Relaxed structures from a DFT study of S substituting for Sc at the coincidence interface of Al3Sc(111) with Ti-terminated TiN(111)

They can include metastable forms and reference structures, such as a clean host or a free molecule. Learned potentials proposed many of the starting structures, and made any amorphous part.

A periodic cell (Al54N36SSc17Ti48), relaxed in r2SCAN with the first 36 atoms held:
156
Lattice="8.6688 5.0049 0 -8.6688 5.0049 0 0 0 23.9776" pbc="T T T"
N -1.446 0.846 19.349
N 1.444 0.838 19.344
N -2.883 3.336 19.349
N -0.008 3.336 19.349
N 2.896 3.336 19.349
N 5.771 3.336 19.349
N -1.446 5.843 19.344
N 4.334 5.843 19.344
N -4.335 5.851 19.349
N 1.444 5.851 19.349
N 0.007 8.341 19.349
N 2.882 8.341 19.349
Ti 0.006 0.008 20.512
Ti 1.444 2.498 20.512
Ti -5.787 5.013 20.512
Ti -2.884 5.012 20.512
Ti -0.008 5.012 20.512
Ti 2.896 5.012 20.512
Ti 5.772 5.012 20.512
Ti -1.446 7.503 20.512
Ti 4.334 7.503 20.512
Ti -1.446 2.506 20.576
Ti 4.334 2.506 20.576
Ti 1.444 7.511 20.576
Al 0.046 1.645 22.808
Al 2.842 1.645 22.808
Al -7.225 4.228 22.808
Al -1.446 4.228 22.808
Al 4.334 4.228 22.808
Al -2.844 6.65 22.808
Al -0.047 6.65 22.808
Al 5.732 6.65 22.808
Al 2.936 6.65 22.808
Sc -4.335 4.174 23
Sc 1.444 4.174 23
Sc 7.223 4.174 23
Al 0.018 0.014 1.309
Sc -1.446 2.505 1.291
Al 1.444 2.481 1.308
Sc 4.336 2.505 1.29
Al -5.797 5.019 1.31
Al -2.873 5.019 1.304
Al -0.016 5.016 1.305
Al 2.907 5.017 1.304
Al 5.763 5.018 1.305
Al -1.444 7.487 1.302
Sc 1.445 7.508 1.29
Al 4.333 7.487 1.302
Al -1.445 0.843 3.685
Sc 1.444 0.837 3.685
Al -2.888 3.338 3.681
Al -0.005 3.336 3.686
Al 2.893 3.336 3.685
Al 5.775 3.338 3.682
Al -4.337 5.848 3.684
Sc -1.446 5.841 3.661
Al 1.444 5.847 3.681
Sc 4.334 5.841 3.662
Al 0.004 8.343 3.685
Al 2.883 8.343 3.686
Al -2.885 1.674 6.041
Al -1.446 4.168 6.041
Al 4.331 4.168 6.041
Al -2.898 6.679 6.041
Al 0.004 6.682 6.04
Al 2.882 6.682 6.041
Al -0.004 1.673 6.074
Al 2.889 1.674 6.073
Al -7.226 4.173 6.074
Sc -4.339 4.177 6.063
Sc 1.442 4.173 6.064
Sc 7.224 4.177 6.064
Al -4.347 2.537 8.41
Sc -1.466 2.518 8.427
Sc 4.349 2.518 8.428
Al -2.92 5.005 8.409
Al 0.015 4.989 8.41
Al 2.868 4.988 8.41
Al 5.804 5.005 8.409
Al -1.438 7.542 8.41
Sc 1.441 7.495 8.428
Al 0.021 0.018 8.532
Al 1.442 2.483 8.534
Al -5.806 5.024 8.531
Sc -1.447 5.846 10.675
Sc 4.332 5.846 10.676
Al -5.763 3.357 10.856
Al -2.959 3.382 10.862
Al 0.018 3.354 10.856
Al 2.866 3.353 10.856
Al 5.844 3.382 10.863
Al -4.339 5.824 10.855
Al 1.442 5.769 10.862
Al 7.224 5.824 10.855
Al -0.021 8.361 10.855
S 1.444 0.84 11.416
Ti -1.482 2.528 13.113
Ti 4.368 2.528 13.113
Ti -2.917 5.015 13.15
Ti 1.443 7.473 13.113
Ti 0.023 0.02 13.163
Ti -4.353 2.528 13.151
Ti 1.444 2.479 13.164
Ti -5.805 5.024 13.164
Ti 0.008 4.984 13.151
Ti 2.88 4.985 13.15
Ti 5.804 5.016 13.15
Ti -1.428 7.533 13.151
N -2.892 1.678 14.325
N -0.013 1.68 14.335
N 2.901 1.68 14.335
N -4.334 4.175 14.331
N -1.45 4.174 14.325
N 1.444 4.178 14.331
N 4.337 4.174 14.324
N 7.221 4.175 14.331
N -2.89 6.683 14.325
N 0.002 6.676 14.325
N 2.884 6.676 14.325
N 1.444 9.167 14.335
Ti -1.446 5.843 15.548
Ti 4.333 5.843 15.548
Ti -1.444 0.837 15.557
Ti 1.444 0.838 15.58
Ti -5.779 3.342 15.558
Ti -2.888 3.339 15.561
Ti 0 3.341 15.557
Ti 2.887 3.34 15.558
Ti 5.776 3.34 15.56
Ti -4.336 5.843 15.557
Ti 1.444 5.847 15.56
Ti -0.001 8.347 15.558
N -0.002 0.004 16.839
N -4.337 2.508 16.835
N -1.448 2.508 16.838
N 1.444 2.507 16.839
N 4.335 2.508 16.838
N -5.78 5.009 16.838
N -2.892 5.01 16.835
N -0.001 5.008 16.835
N 2.889 5.008 16.836
N 5.78 5.01 16.835
N -1.445 7.512 16.835
N 1.444 7.51 16.838
Ti -2.895 1.672 18.115
Ti -0.002 1.673 18.117
Ti 2.889 1.673 18.118
Ti -7.225 4.174 18.118
Ti -4.337 4.176 18.117
Ti -1.447 4.179 18.116
Ti 1.444 4.174 18.117
Ti 4.334 4.179 18.116
Ti 7.224 4.176 18.117
Ti -2.887 6.677 18.115
Ti -0.004 6.675 18.116
Ti 2.891 6.675 18.115

A slab (Al54N36SSc17Ti48, net moment 6.9 μB), relaxed in r2SCAN with the first 36 atoms held:
156
Lattice="8.6688 5.0049 0 -8.6688 5.0049 0 0 0 34.71" pbc="T T F"
N -1.446 0.846 12.681
N 1.444 0.838 12.676
N -2.883 3.336 12.681
N -0.008 3.336 12.681
N 2.896 3.336 12.681
N 5.771 3.336 12.681
N -1.446 5.843 12.676
N 4.333 5.843 12.676
N -4.336 5.851 12.681
N 1.444 5.851 12.681
N 0.006 8.341 12.681
N 2.881 8.341 12.681
Ti 0.006 0.007 13.844
Ti 1.444 2.498 13.844
Ti -5.787 5.012 13.844
Ti -2.884 5.012 13.844
Ti -0.008 5.012 13.844
Ti 2.895 5.012 13.844
Ti 5.772 5.012 13.844
Ti -1.446 7.503 13.844
Ti 4.333 7.503 13.844
Ti -1.446 2.506 13.908
Ti 4.334 2.506 13.908
Ti 1.444 7.511 13.908
Al 0.046 1.645 16.14
Al 2.842 1.645 16.14
Al -7.225 4.228 16.14
Al -1.446 4.228 16.14
Al 4.334 4.228 16.14
Al -2.844 6.65 16.14
Al -0.048 6.65 16.14
Al 5.732 6.65 16.14
Al 2.935 6.65 16.14
Sc -4.336 4.174 16.332
Sc 1.444 4.174 16.332
Sc 7.223 4.174 16.332
S 1.444 0.837 4.731
Ti 0.005 0.006 6.487
Ti -4.338 2.506 6.503
Ti -1.467 2.517 6.503
Ti 1.444 2.499 6.486
Ti 4.356 2.517 6.504
Ti -5.785 5.01 6.487
Ti -2.893 5.009 6.504
Ti -0.001 5.003 6.503
Ti 2.889 5.003 6.503
Ti 5.782 5.009 6.503
Ti -1.441 7.511 6.503
Ti 1.445 7.484 6.504
N -0.004 1.673 7.646
N 2.892 1.673 7.646
N 1.444 9.175 7.646
N -2.89 1.672 7.669
N -4.32 4.165 7.666
N -1.446 4.174 7.669
N 1.444 4.191 7.666
N 4.334 4.174 7.669
N 7.208 4.165 7.666
N -2.89 6.677 7.669
N 0 6.676 7.669
N 2.888 6.676 7.669
Ti -1.442 0.834 8.893
Ti 1.444 0.837 8.881
Ti -5.779 3.345 8.893
Ti -2.892 3.34 8.896
Ti 0.004 3.338 8.893
Ti 2.884 3.338 8.893
Ti 5.78 3.34 8.896
Ti -4.339 5.839 8.893
Ti -1.446 5.842 8.893
Ti 1.444 5.841 8.896
Ti 4.334 5.842 8.893
Ti -0.002 8.35 8.893
N -0.001 0.004 10.171
N -4.336 2.507 10.174
N -1.444 2.505 10.176
N 1.444 2.506 10.171
N 4.332 2.505 10.176
N -5.781 5.008 10.171
N -2.892 5.009 10.174
N 0 5.006 10.174
N 2.888 5.007 10.174
N 5.78 5.008 10.174
N -1.445 7.512 10.174
N 1.444 7.513 10.176
Ti 0.001 1.671 11.45
Ti 2.887 1.671 11.449
Ti -7.225 4.177 11.449
Ti -2.891 1.671 11.451
Ti -4.335 4.174 11.453
Ti -1.445 4.175 11.451
Ti 1.444 4.175 11.453
Ti 4.333 4.175 11.451
Ti 7.223 4.175 11.453
Ti -2.891 6.676 11.451
Ti -0.002 6.677 11.451
Ti 2.889 6.678 11.451
Al 0.017 0.017 18.61
Sc -1.446 2.507 18.591
Al 1.443 2.483 18.61
Sc 4.334 2.507 18.591
Al -5.798 5.021 18.612
Al -2.872 5.022 18.609
Al -0.019 5.021 18.61
Al 2.907 5.022 18.609
Al 5.76 5.021 18.611
Al -1.446 7.488 18.607
Sc 1.443 7.511 18.591
Al 4.332 7.488 18.608
Al -1.447 0.846 20.984
Sc 1.442 0.841 20.971
Al -5.786 3.342 20.985
Al -2.89 3.342 20.981
Al -0.005 3.341 20.984
Al 2.889 3.342 20.983
Al 5.773 3.343 20.982
Sc -1.448 5.846 20.966
Sc 4.332 5.846 20.965
Al -4.338 5.851 20.984
Al 1.443 5.851 20.982
Al 0 8.348 20.983
Al -2.889 1.675 23.336
Al -1.444 4.178 23.338
Al 4.326 4.179 23.337
Al -2.897 6.679 23.339
Al -0.005 6.688 23.338
Al 2.888 6.688 23.337
Al -0.001 1.676 23.352
Al 2.884 1.676 23.351
Al -7.228 4.183 23.353
Sc -4.344 4.185 23.358
Sc 1.44 4.174 23.362
Sc 7.225 4.184 23.36
Al -4.348 2.547 25.732
Sc -1.464 2.523 25.668
Sc 4.341 2.524 25.668
Al -2.926 5.008 25.736
Al 0.014 4.998 25.735
Al 2.862 4.997 25.734
Al 5.802 5.01 25.734
Sc 1.439 7.505 25.669
Al -1.445 7.551 25.733
Al -5.81 5.031 25.846
Al 0.018 0.026 25.851
Al 1.439 2.487 25.851
Sc -1.454 5.856 28.029
Sc 4.326 5.858 28.026
Al -5.702 3.361 28.087
Al 0.035 3.422 28.095
Al 2.838 3.424 28.091
Al -4.307 5.78 28.091
Al 7.178 5.78 28.09
Al -0.095 8.361 28.091
Al -2.895 3.352 28.198
Al 5.766 3.353 28.201
Al 1.437 5.861 28.198

A slab (Al54N36SSc17Ti48, net moment 7.5 μB), relaxed in r2SCAN with the first 36 atoms held:
156
Lattice="8.6688 5.0049 0 -8.6688 5.0049 0 0 0 34.71" pbc="T T F"
N -1.446 0.846 12.681
N 1.444 0.838 12.676
N -2.883 3.336 12.681
N -0.008 3.336 12.681
N 2.896 3.336 12.681
N 5.771 3.336 12.681
N -1.446 5.843 12.676
N 4.333 5.843 12.676
N -4.336 5.851 12.681
N 1.444 5.851 12.681
N 0.006 8.341 12.681
N 2.881 8.341 12.681
Ti 0.006 0.007 13.844
Ti 1.444 2.498 13.844
Ti -5.787 5.012 13.844
Ti -2.884 5.012 13.844
Ti -0.008 5.012 13.844
Ti 2.895 5.012 13.844
Ti 5.772 5.012 13.844
Ti -1.446 7.503 13.844
Ti 4.333 7.503 13.844
Ti -1.446 2.506 13.908
Ti 4.334 2.506 13.908
Ti 1.444 7.511 13.908
Al 0.046 1.645 16.14
Al 2.842 1.645 16.14
Al -7.225 4.228 16.14
Al -1.446 4.228 16.14
Al 4.334 4.228 16.14
Al -2.844 6.65 16.14
Al -0.048 6.65 16.14
Al 5.732 6.65 16.14
Al 2.935 6.65 16.14
Sc -4.336 4.174 16.332
Sc 1.444 4.174 16.332
Sc 7.223 4.174 16.332
Ti 0 0.002 6.5
Ti -4.335 2.505 6.499
Ti -1.445 2.505 6.501
Ti 1.445 2.505 6.499
Ti 4.334 2.505 6.501
Ti -5.78 5.007 6.5
Ti -2.89 5.007 6.5
Ti 0 5.007 6.499
Ti 2.889 5.007 6.499
Ti 5.779 5.007 6.499
Ti -1.445 7.51 6.499
Ti 1.445 7.51 6.501
N -2.89 1.672 7.663
N -0.001 1.672 7.663
N 2.889 1.672 7.663
N -7.225 4.174 7.663
N -4.335 4.174 7.662
N -1.446 4.174 7.663
N 1.444 4.174 7.662
N 4.334 4.174 7.663
N 7.223 4.174 7.662
N -2.89 6.676 7.663
N -0.001 6.677 7.663
N 2.889 6.676 7.663
Ti -1.446 0.837 8.893
Ti 1.444 0.837 8.891
Ti -5.78 3.34 8.893
Ti -2.891 3.34 8.894
Ti 0 3.34 8.893
Ti 2.888 3.34 8.893
Ti 5.779 3.34 8.893
Ti -4.335 5.842 8.893
Ti -1.446 5.842 8.891
Ti 1.444 5.842 8.893
Ti 4.334 5.842 8.891
Ti -0.001 8.345 8.894
N -0.002 0.003 10.173
N -4.335 2.507 10.173
N -1.446 2.506 10.175
N 1.444 2.507 10.173
N 4.334 2.506 10.175
N -5.779 5.008 10.173
N -2.891 5.008 10.173
N 0 5.008 10.173
N 2.888 5.008 10.173
N 5.779 5.008 10.173
N -1.446 7.512 10.173
N 1.444 7.511 10.175
Ti -2.892 1.671 11.452
Ti 0 1.671 11.452
Ti 2.887 1.671 11.452
Ti -7.225 4.176 11.452
Ti -4.335 4.175 11.453
Ti -1.446 4.176 11.452
Ti 1.444 4.175 11.453
Ti 4.333 4.176 11.452
Ti 7.223 4.175 11.453
Ti -2.889 6.676 11.452
Ti -0.002 6.676 11.452
Ti 2.89 6.676 11.451
Al 0.019 0.018 18.61
Sc -1.445 2.507 18.591
Al 1.444 2.485 18.61
Sc 4.335 2.508 18.589
Al -5.796 5.021 18.612
Al -2.872 5.021 18.608
Al -0.019 5.021 18.61
Al 2.907 5.023 18.608
Al 5.761 5.02 18.611
Al -1.446 7.488 18.607
Sc 1.444 7.512 18.591
Al 4.333 7.489 18.609
Al -1.446 0.846 20.982
Sc 1.446 0.844 20.974
Al -5.785 3.343 20.981
Al -2.891 3.341 20.98
Al -0.004 3.341 20.981
Al 2.889 3.344 20.982
Al 5.772 3.342 20.979
Al -4.336 5.849 20.982
Sc -1.447 5.845 20.967
Sc 4.331 5.847 20.965
Al 1.442 5.851 20.98
Al 0.001 8.349 20.981
Al -2.887 1.671 23.334
Al 2.895 1.682 23.348
Al -1.445 4.175 23.335
Al 4.326 4.183 23.337
Al -2.894 6.677 23.339
Al -0.007 6.69 23.337
Al 2.885 6.689 23.335
Al -0.003 1.673 23.351
Al -7.23 4.184 23.352
Sc -4.345 4.178 23.358
Sc 1.435 4.175 23.359
Sc 7.22 4.181 23.351
Al -4.328 2.52 25.716
Sc -1.452 2.52 25.672
Sc 4.343 2.524 25.663
Al -2.918 5.001 25.73
Al 0.002 5.029 25.719
Al 2.862 5.008 25.723
Al 5.818 5.001 25.743
Sc 1.444 7.518 25.674
Al -1.443 7.57 25.743
Al 0.028 0.03 25.795
Al 1.437 2.483 25.861
Al -5.813 5.033 25.86
Al -5.661 3.351 28.038
Al 0.047 3.463 28.04
Sc -1.449 5.869 28.03
Sc 4.336 5.855 28.022
Al 2.85 3.459 28.053
Al -4.272 5.773 28.06
Al -2.88 3.339 28.214
Al 5.741 3.338 28.183
Al 1.433 5.88 28.216
Al 7.151 5.859 28.213
Al -0.035 8.308 28.212
S 0.27 0.185 29.413

A slab (Al54N36SSc17Ti48, net moment 7.5 μB), relaxed in r2SCAN with the first 36 atoms held:
156
Lattice="8.6688 5.0049 0 -8.6688 5.0049 0 0 0 34.71" pbc="T T F"
N -1.446 0.846 12.681
N 1.444 0.838 12.676
N -2.883 3.336 12.681
N -0.008 3.336 12.681
N 2.896 3.336 12.681
N 5.771 3.336 12.681
N -1.446 5.843 12.676
N 4.333 5.843 12.676
N -4.336 5.851 12.681
N 1.444 5.851 12.681
N 0.006 8.341 12.681
N 2.881 8.341 12.681
Ti 0.006 0.007 13.844
Ti 1.444 2.498 13.844
Ti -5.787 5.012 13.844
Ti -2.884 5.012 13.844
Ti -0.008 5.012 13.844
Ti 2.895 5.012 13.844
Ti 5.772 5.012 13.844
Ti -1.446 7.503 13.844
Ti 4.333 7.503 13.844
Ti -1.446 2.506 13.908
Ti 4.334 2.506 13.908
Ti 1.444 7.511 13.908
Al 0.046 1.645 16.14
Al 2.842 1.645 16.14
Al -7.225 4.228 16.14
Al -1.446 4.228 16.14
Al 4.334 4.228 16.14
Al -2.844 6.65 16.14
Al -0.048 6.65 16.14
Al 5.732 6.65 16.14
Al 2.935 6.65 16.14
Sc -4.336 4.174 16.332
Sc 1.444 4.174 16.332
Sc 7.223 4.174 16.332
Ti 0 0.002 6.499
Ti -4.335 2.505 6.499
Ti -1.445 2.505 6.501
Ti 1.445 2.505 6.499
Ti 4.334 2.505 6.501
Ti -5.78 5.007 6.499
Ti -2.89 5.007 6.499
Ti 0 5.007 6.499
Ti 2.889 5.007 6.499
Ti 5.779 5.007 6.499
Ti -1.445 7.51 6.499
Ti 1.445 7.51 6.501
N -2.89 1.672 7.663
N -0.001 1.672 7.663
N 2.889 1.672 7.663
N -7.225 4.174 7.663
N -4.335 4.174 7.662
N -1.446 4.174 7.662
N 1.444 4.174 7.662
N 4.334 4.174 7.662
N 7.223 4.174 7.662
N -2.89 6.676 7.663
N -0.001 6.677 7.662
N 2.889 6.676 7.663
Ti -1.446 0.837 8.893
Ti 1.444 0.837 8.891
Ti -5.78 3.34 8.893
Ti -2.891 3.34 8.893
Ti 0 3.34 8.893
Ti 2.888 3.34 8.893
Ti 5.779 3.34 8.893
Ti -4.335 5.842 8.893
Ti -1.446 5.842 8.891
Ti 1.444 5.842 8.893
Ti 4.334 5.842 8.891
Ti -0.001 8.345 8.893
N -0.002 0.003 10.173
N -4.335 2.507 10.173
N -1.446 2.506 10.175
N 1.444 2.507 10.173
N 4.334 2.506 10.175
N -5.779 5.008 10.173
N -2.891 5.008 10.173
N 0 5.008 10.173
N 2.888 5.008 10.173
N 5.779 5.008 10.173
N -1.446 7.512 10.173
N 1.444 7.511 10.175
Ti -2.892 1.671 11.452
Ti 0 1.671 11.452
Ti 2.887 1.671 11.452
Ti -7.225 4.176 11.452
Ti -4.335 4.175 11.453
Ti -1.446 4.176 11.452
Ti 1.444 4.175 11.453
Ti 4.333 4.176 11.452
Ti 7.223 4.175 11.453
Ti -2.889 6.676 11.451
Ti -0.002 6.676 11.452
Ti 2.89 6.676 11.451
Al 0.018 0.018 18.612
Sc -1.447 2.509 18.593
Al 1.443 2.485 18.61
Sc 4.336 2.508 18.593
Al -5.799 5.022 18.613
Al -2.872 5.023 18.607
Al -0.019 5.021 18.608
Al 2.907 5.022 18.607
Al 5.761 5.021 18.609
Al -1.445 7.49 18.608
Sc 1.444 7.512 18.591
Al 4.332 7.49 18.609
Al -1.447 0.846 20.983
Sc 1.442 0.846 20.983
Al -5.788 3.343 20.985
Al -2.894 3.342 20.983
Al -0.005 3.341 20.979
Al 2.89 3.342 20.979
Al 5.777 3.342 20.983
Sc -1.447 5.845 20.962
Sc 4.331 5.845 20.962
Al -4.337 5.851 20.983
Al 1.443 5.852 20.974
Al 0.002 8.349 20.984
Al -2.896 1.674 23.337
Al -1.448 4.182 23.337
Sc 1.441 4.177 23.335
Al 4.33 4.183 23.337
Al -2.89 6.679 23.34
Al 0 6.686 23.332
Al 2.883 6.686 23.331
Al -0.005 1.682 23.364
Al 2.89 1.683 23.362
Al -7.228 4.186 23.365
Sc -4.351 4.183 23.355
Sc 7.232 4.184 23.355
Al -4.363 2.546 25.708
Sc -1.482 2.528 25.683
Sc 4.361 2.53 25.685
Al -2.913 5.018 25.705
Al 0.015 4.992 25.707
Al 2.862 4.991 25.706
Al 5.79 5.019 25.702
Sc 1.439 7.488 25.689
Al -1.428 7.55 25.71
Al 1.439 2.491 25.819
Al 0.024 0.017 25.862
Al -5.813 5.02 25.861
Al 2.851 3.43 28.045
Al -4.242 5.836 28.027
Al 7.115 5.839 28.023
Sc -1.43 5.87 28.006
Sc 4.304 5.87 28.002
Al 0.025 3.428 28.051
Al 1.44 5.802 28.122
Al -5.754 3.389 28.217
Al -2.956 3.378 28.188
Al 5.828 3.377 28.191
Al -0.042 8.39 28.218
S -7.235 4.398 29.588

A slab (Al54N36SSc17Ti48, net moment 7.5 μB), relaxed in r2SCAN with the first 36 atoms held:
156
Lattice="8.6688 5.0049 0 -8.6688 5.0049 0 0 0 34.71" pbc="T T F"
N -1.446 0.846 12.681
N 1.444 0.838 12.676
N -2.883 3.336 12.681
N -0.008 3.336 12.681
N 2.896 3.336 12.681
N 5.771 3.336 12.681
N -1.446 5.843 12.676
N 4.333 5.843 12.676
N -4.336 5.851 12.681
N 1.444 5.851 12.681
N 0.006 8.341 12.681
N 2.881 8.341 12.681
Ti 0.006 0.007 13.844
Ti 1.444 2.498 13.844
Ti -5.787 5.012 13.844
Ti -2.884 5.012 13.844
Ti -0.008 5.012 13.844
Ti 2.895 5.012 13.844
Ti 5.772 5.012 13.844
Ti -1.446 7.503 13.844
Ti 4.333 7.503 13.844
Ti -1.446 2.506 13.908
Ti 4.334 2.506 13.908
Ti 1.444 7.511 13.908
Al 0.046 1.645 16.14
Al 2.842 1.645 16.14
Al -7.225 4.228 16.14
Al -1.446 4.228 16.14
Al 4.334 4.228 16.14
Al -2.844 6.65 16.14
Al -0.048 6.65 16.14
Al 5.732 6.65 16.14
Al 2.935 6.65 16.14
Sc -4.336 4.174 16.332
Sc 1.444 4.174 16.332
Sc 7.223 4.174 16.332
Ti 0 0.002 6.5
Ti -4.335 2.505 6.499
Ti -1.445 2.505 6.501
Ti 1.445 2.505 6.499
Ti 4.334 2.505 6.501
Ti -5.78 5.007 6.5
Ti -2.89 5.007 6.499
Ti 0 5.007 6.499
Ti 2.889 5.007 6.499
Ti 5.779 5.007 6.499
Ti -1.445 7.51 6.499
Ti 1.444 7.51 6.501
N -2.89 1.672 7.663
N -0.001 1.672 7.663
N 2.889 1.672 7.663
N -7.225 4.174 7.663
N -4.335 4.174 7.662
N -1.445 4.174 7.662
N 1.444 4.174 7.662
N 4.334 4.174 7.663
N 7.223 4.174 7.662
N -2.89 6.676 7.663
N -0.001 6.677 7.663
N 2.889 6.677 7.663
Ti -1.446 0.837 8.893
Ti 1.444 0.837 8.891
Ti -5.78 3.34 8.893
Ti -2.891 3.34 8.894
Ti 0 3.34 8.893
Ti 2.889 3.34 8.893
Ti 5.779 3.34 8.893
Ti -4.335 5.842 8.893
Ti -1.445 5.842 8.891
Ti 1.444 5.842 8.893
Ti 4.334 5.842 8.891
Ti -0.001 8.345 8.894
N -0.002 0.003 10.173
N -4.335 2.507 10.173
N -1.446 2.506 10.175
N 1.444 2.507 10.173
N 4.334 2.506 10.175
N -5.779 5.008 10.173
N -2.891 5.008 10.173
N 0 5.008 10.173
N 2.888 5.008 10.173
N 5.779 5.008 10.173
N -1.446 7.512 10.173
N 1.444 7.511 10.175
Ti -2.892 1.671 11.452
Ti 0 1.671 11.452
Ti 2.887 1.671 11.452
Ti -7.225 4.176 11.452
Ti -4.335 4.174 11.453
Ti -1.446 4.176 11.451
Ti 1.444 4.175 11.453
Ti 4.333 4.176 11.452
Ti 7.223 4.175 11.453
Ti -2.889 6.676 11.451
Ti -0.002 6.676 11.452
Ti 2.89 6.676 11.451
Al 0.016 0.016 18.611
Sc -1.448 2.508 18.593
Al 1.443 2.483 18.611
Sc 4.333 2.507 18.592
Al -5.799 5.021 18.613
Al -2.874 5.022 18.609
Al -0.019 5.021 18.608
Al 2.906 5.02 18.608
Al 5.761 5.02 18.609
Al -1.446 7.487 18.605
Sc 1.444 7.509 18.593
Al 4.332 7.487 18.606
Al -1.447 0.846 20.979
Sc 1.438 0.84 20.982
Al -5.786 3.342 20.984
Al -2.891 3.347 20.983
Al -0.006 3.342 20.983
Al 2.889 3.34 20.983
Al 5.773 3.343 20.974
Sc -1.447 5.848 20.962
Al 1.445 5.849 20.983
Sc 4.334 5.847 20.962
Al -4.339 5.853 20.985
Al 0.001 8.348 20.979
Al -2.893 1.677 23.337
Al -1.447 4.186 23.339
Al 4.331 4.177 23.332
Sc 7.223 4.184 23.335
Al -2.898 6.685 23.333
Al -0.006 6.683 23.337
Al 2.891 6.683 23.338
Al -0.009 1.679 23.364
Al 2.883 1.677 23.362
Al -7.231 4.175 23.363
Sc -4.347 4.192 23.355
Sc 1.445 4.17 23.355
Al -4.351 2.534 25.702
Sc -1.478 2.537 25.686
Sc 4.357 2.533 25.685
Al -2.931 5.023 25.712
Al 0 5.004 25.705
Al 2.872 4.984 25.711
Al 5.808 5.014 25.708
Sc 1.443 7.485 25.685
Al -1.438 7.553 25.708
Al 0.016 0.024 25.825
Al 1.453 2.488 25.86
Al -5.802 5.041 25.859
Al -0.047 3.449 28.027
Sc 4.327 5.835 28.003
Al 7.172 5.789 28.05
Sc -1.474 5.87 28.007
Al -0.092 8.349 28.049
Al 2.95 8.286 28.023
Al 5.82 3.381 28.12
Al -2.95 3.395 28.189
Al 2.844 3.371 28.218
Al -4.358 5.814 28.215
Al 1.445 5.797 28.194
S 2.69 1.586 29.581
